Relaxed structures from a DFT study of Si at the coincidence interface of Rh(111) with Al-terminated α-Al2O3(0001)

They can include metastable forms and reference structures, such as a clean host or a free molecule. Learned potentials proposed many of the starting structures, and made any amorphous part.

A slab (Al32O48Rh84Si), relaxed in r2SCAN with the first 28 atoms held:
165
Lattice="8.0621 4.6547 0 -8.0621 4.6547 0 0 0 35.74" pbc="T T F"
O 1.308 0.843 13.251
O 2.65 3.039 13.251
O 0.077 3.103 13.251
O -2.723 3.17 13.251
O 5.34 3.17 13.251
O -3.954 5.43 13.251
O -1.381 5.367 13.251
O 4.108 5.43 13.251
O 6.681 5.367 13.251
O 1.308 5.497 13.251
O 2.65 7.694 13.251
O 0.077 7.757 13.251
Al -1.342 2.328 13.843
Al -5.373 4.655 13.843
Al 2.689 4.655 13.843
Al -1.342 6.983 13.843
Rh 0.012 1.548 16.164
Rh 2.687 1.564 16.164
Rh -4.019 3.876 16.164
Rh -1.344 3.891 16.164
Rh 1.336 3.872 16.164
Rh 4.043 3.876 16.164
Rh 6.718 3.891 16.164
Rh -2.695 6.199 16.164
Rh 0.012 6.203 16.164
Rh 2.687 6.219 16.164
Rh 5.367 6.199 16.164
Rh 1.336 8.527 16.164
Al 0.001 0.001 6.501
Al -4.03 2.328 6.501
Al 4.032 2.328 6.501
Al 0.001 4.655 6.501
O 2.576 1.531 6.708
O 0.04 1.661 6.708
O 1.42 3.793 6.708
O -1.455 3.859 6.708
O 6.607 3.859 6.708
O -3.991 3.988 6.708
O 4.071 3.988 6.708
O -2.611 6.12 6.708
O 5.451 6.12 6.708
O 2.576 6.186 6.708
O 0.04 6.315 6.708
O 1.42 8.447 6.708
Al -1.342 2.328 7.623
Al -5.373 4.655 7.623
Al 2.689 4.655 7.623
Al -1.342 6.983 7.623
Al 1.345 2.328 7.877
Al -2.686 4.655 7.877
Al 5.376 4.655 7.877
Al 1.345 6.983 7.877
O -1.342 0.876 8.885
O -2.6 3.054 8.885
O -0.085 3.055 8.885
O -5.373 3.203 8.885
O 2.689 3.203 8.885
O -6.631 5.381 8.885
O -4.116 5.382 8.885
O 1.431 5.381 8.885
O 3.946 5.382 8.885
O -1.342 5.531 8.885
O -2.6 7.708 8.885
O -0.085 7.71 8.885
Al 0.001 0.001 9.774
Al -4.03 2.328 9.774
Al 4.032 2.328 9.774
Al 0.001 4.655 9.774
Al -1.342 2.328 10.22
Al -5.373 4.655 10.22
Al 2.689 4.655 10.22
Al -1.342 6.983 10.22
O 0.011 1.448 11.09
O 2.774 1.613 11.091
O -4.02 3.775 11.09
O 4.042 3.775 11.091
O -1.257 3.941 11.09
O 1.25 3.923 11.09
O 6.805 3.941 11.091
O 0.011 6.103 11.09
O -2.781 6.251 11.09
O 2.774 6.268 11.091
O 5.281 6.251 11.09
O 1.25 8.578 11.09
Al 1.345 2.328 12.083
Al -2.686 4.655 12.083
Al 5.376 4.655 12.083
Al 1.345 6.983 12.083
Al 0.001 0.001 12.348
Al -4.03 2.328 12.348
Al 4.033 2.328 12.348
Al 0.001 4.655 12.348
Rh -1.341 0.789 18.324
Rh -5.373 3.118 18.325
Rh -2.676 3.096 18.324
Rh -0.01 3.097 18.324
Rh 2.689 3.116 18.325
Rh -6.707 5.423 18.321
Rh -4.043 5.426 18.325
Rh -1.342 5.443 18.326
Rh 1.355 5.423 18.324
Rh 4.02 5.426 18.325
Rh -2.676 7.75 18.324
Rh -0.011 7.753 18.324
Rh 0.001 0 20.498
Rh -4.029 2.327 20.495
Rh -1.342 2.327 20.511
Rh 1.345 2.328 20.498
Rh 4.032 2.327 20.495
Rh -5.374 4.655 20.516
Rh -2.686 4.654 20.495
Rh 0.002 4.656 20.496
Rh 2.688 4.656 20.513
Rh 5.375 4.654 20.495
Rh -1.344 6.982 20.513
Rh 1.345 6.983 20.494
Rh -2.683 1.551 22.705
Rh 0.004 1.551 22.708
Rh 2.687 1.551 22.708
Rh -6.716 3.882 22.709
Rh -4.027 3.878 22.706
Rh -1.34 3.878 22.704
Rh 1.346 3.881 22.707
Rh 4.03 3.878 22.704
Rh 6.719 3.879 22.707
Rh -2.688 6.205 22.705
Rh 0.002 6.21 22.704
Rh 2.689 6.21 22.704
Rh -1.343 0.779 24.911
Rh -5.374 3.103 24.911
Rh -2.695 3.109 24.898
Rh 0 3.104 24.912
Rh 2.692 3.104 24.911
Rh -6.716 5.431 24.927
Rh -4.028 5.433 24.911
Rh -1.341 5.432 24.91
Rh 1.347 5.42 24.898
Rh 4.033 5.431 24.91
Rh -2.675 7.764 24.898
Rh 0.003 7.756 24.911
Rh 0.008 0.004 27.1
Rh -4.032 2.333 27.088
Rh -1.351 2.333 27.065
Rh 1.345 2.321 27.1
Rh 0.006 4.649 27.088
Rh 2.687 4.65 27.094
Rh -5.378 4.658 27.105
Rh -2.691 4.656 27.087
Rh 5.383 4.655 27.088
Rh -4.021 6.987 27.061
Rh -1.338 6.988 27.095
Rh 1.346 6.973 27.06
Rh -2.685 1.552 29.232
Rh -4.006 3.865 29.247
Rh -1.342 3.878 29.231
Rh 1.345 3.905 29.247
Rh 4.032 3.878 29.232
Rh -2.686 6.206 29.233
Rh 0.002 6.207 29.232
Rh 2.688 6.206 29.232
Rh -1.367 8.519 29.248
Rh -0.031 1.569 29.325
Rh -5.342 6.223 29.325
Rh 1.345 8.497 29.325
Si 1.344 0.776 30.989
